Relaxed crystal structures

MgTe (Pa-3), relaxed in r2SCAN+rVV10:
{"group": "Pa-3", "cell": {"a": 7.887}, "sites": [["Mg", "8c", 0.3432, 0.3432, 0.3432], ["Te", "8c", 0.1423, 0.1423, 0.1423]]}

BaMg4Te5 (P213), relaxed in r2SCAN+rVV10:
{"group": "P2_13", "cell": {"a": 11.167}, "sites": [["Ba", "4a", 0.3935, 0.3935, 0.3935], ["Mg", "4a", 0.825, 0.825, 0.825], ["Mg", "12b", 0.9727, 0.8818, 0.1981], ["Te", "4a", 0.0672, 0.0672, 0.0672], ["Te", "4a", 0.682, 0.682, 0.682], ["Te", "12b", 0.1416, 0.2118, 0.4532]]}

KMg4Te4I (P213), relaxed in r2SCAN+rVV10:
{"group": "P2_13", "cell": {"a": 11.119}, "sites": [["K", "4a", 0.3856, 0.3856, 0.3856], ["Mg", "4a", 0.8278, 0.8278, 0.8278], ["Mg", "12b", 0.9606, 0.8665, 0.2098], ["I", "4a", 0.0594, 0.0594, 0.0594], ["Te", "4a", 0.682, 0.682, 0.682], ["Te", "12b", 0.1311, 0.207, 0.4559]]}

NaMg4Te4I (P213), relaxed in r2SCAN+rVV10:
{"group": "P2_13", "cell": {"a": 10.987}, "sites": [["Na", "4a", 0.3878, 0.3878, 0.3878], ["Mg", "4a", 0.8278, 0.8278, 0.8278], ["Mg", "12b", 0.9599, 0.8693, 0.2105], ["I", "4a", 0.0632, 0.0632, 0.0632], ["Te", "4a", 0.6818, 0.6818, 0.6818], ["Te", "12b", 0.1245, 0.2054, 0.4574]]}

BaMg4Te4S (P213), relaxed in r2SCAN+rVV10:
{"group": "P2_13", "cell": {"a": 11.017}, "sites": [["Ba", "4a", 0.3946, 0.3946, 0.3946], ["Mg", "4a", 0.8238, 0.8238, 0.8238], ["Mg", "12b", 0.9769, 0.8943, 0.1857], ["S", "4a", 0.0461, 0.0461, 0.0461], ["Te", "4a", 0.6787, 0.6787, 0.6787], ["Te", "12b", 0.1441, 0.2088, 0.4524]]}

SrMg4Te5 (P213), relaxed in r2SCAN+rVV10:
{"group": "P2_13", "cell": {"a": 11.038}, "sites": [["Sr", "4a", 0.3886, 0.3886, 0.3886], ["Mg", "4a", 0.8262, 0.8262, 0.8262], ["Mg", "12b", 0.9734, 0.8835, 0.1994], ["Te", "4a", 0.0714, 0.0714, 0.0714], ["Te", "4a", 0.6831, 0.6831, 0.6831], ["Te", "12b", 0.1357, 0.21, 0.4536]]}

SrMg3ZnTe5 (P213), relaxed in r2SCAN+rVV10:
{"group": "P2_13", "cell": {"a": 10.914}, "sites": [["Sr", "4a", 0.3891, 0.3891, 0.3891], ["Zn", "4a", 0.8252, 0.8252, 0.8252], ["Mg", "12b", 0.9736, 0.8856, 0.1984], ["Te", "4a", 0.0785, 0.0785, 0.0785], ["Te", "4a", 0.687, 0.687, 0.687], ["Te", "12b", 0.1372, 0.2141, 0.4602]]}

BaMg3ZnTe5 (P213), relaxed in r2SCAN+rVV10:
{"group": "P2_13", "cell": {"a": 11.048}, "sites": [["Ba", "4a", 0.3956, 0.3956, 0.3956], ["Zn", "4a", 0.824, 0.824, 0.824], ["Mg", "12b", 0.9728, 0.8837, 0.1969], ["Te", "4a", 0.0744, 0.0744, 0.0744], ["Te", "4a", 0.686, 0.686, 0.686], ["Te", "12b", 0.1442, 0.2165, 0.4595]]}

MgHgTe2 (F-43m), relaxed in r2SCAN+rVV10:
{"group": "F-43m", "cell": {"a": 12.965}, "sites": [["Mg", "16e", 0.1239, 0.1239, 0.1239], ["Hg", "16e", 0.6257, 0.6257, 0.6257], ["Te", "4a", 0, 0, 0], ["Te", "4b", 0.5, 0.5, 0.5], ["Te", "24g", 0.0035, 0.25, 0.25]]}

NaMg3AlTe5 (P213), relaxed in r2SCAN+rVV10:
{"group": "P2_13", "cell": {"a": 10.818}, "sites": [["Na", "4a", 0.3868, 0.3868, 0.3868], ["Al", "4a", 0.8247, 0.8247, 0.8247], ["Mg", "12b", 0.9675, 0.8885, 0.1939], ["Te", "4a", 0.0835, 0.0835, 0.0835], ["Te", "4a", 0.6852, 0.6852, 0.6852], ["Te", "12b", 0.1305, 0.2101, 0.4659]]}

NaMg3InTe5 (P213), relaxed in PBEsol:
{"group": "P2_13", "cell": {"a": 10.924}, "sites": [["Na", "4a", 0.3842, 0.3842, 0.3842], ["In", "4a", 0.8245, 0.8245, 0.8245], ["Mg", "12b", 0.9656, 0.8908, 0.1949], ["Te", "4a", 0.0819, 0.0819, 0.0819], ["Te", "4a", 0.6776, 0.6776, 0.6776], ["Te", "12b", 0.1221, 0.2041, 0.4564]]}

LiBaMg3Te4I (P213), relaxed in r2SCAN+rVV10:
{"group": "P2_13", "cell": {"a": 11.14}, "sites": [["Ba", "4a", 0.3923, 0.3923, 0.3923], ["Li", "4a", 0.8292, 0.8292, 0.8292], ["Mg", "12b", 0.9664, 0.8621, 0.2146], ["I", "4a", 0.0564, 0.0564, 0.0564], ["Te", "4a", 0.6873, 0.6873, 0.6873], ["Te", "12b", 0.139, 0.2117, 0.4536]]}

BaMg3CdTe5 (P213), relaxed in r2SCAN+rVV10:
{"group": "P2_13", "cell": {"a": 11.174}, "sites": [["Ba", "4a", 0.3907, 0.3907, 0.3907], ["Cd", "4a", 0.8256, 0.8256, 0.8256], ["Mg", "12b", 0.9729, 0.8832, 0.1984], ["Te", "4a", 0.0681, 0.0681, 0.0681], ["Te", "4a", 0.6804, 0.6804, 0.6804], ["Te", "12b", 0.1374, 0.2096, 0.4501]]}

BaMg3HgTe5 (P213), relaxed in r2SCAN+rVV10:
{"group": "P2_13", "cell": {"a": 11.162}, "sites": [["Ba", "4a", 0.3893, 0.3893, 0.3893], ["Hg", "4a", 0.826, 0.826, 0.826], ["Mg", "12b", 0.9731, 0.8842, 0.1979], ["Te", "4a", 0.0699, 0.0699, 0.0699], ["Te", "4a", 0.6799, 0.6799, 0.6799], ["Te", "12b", 0.1354, 0.2085, 0.4489]]}
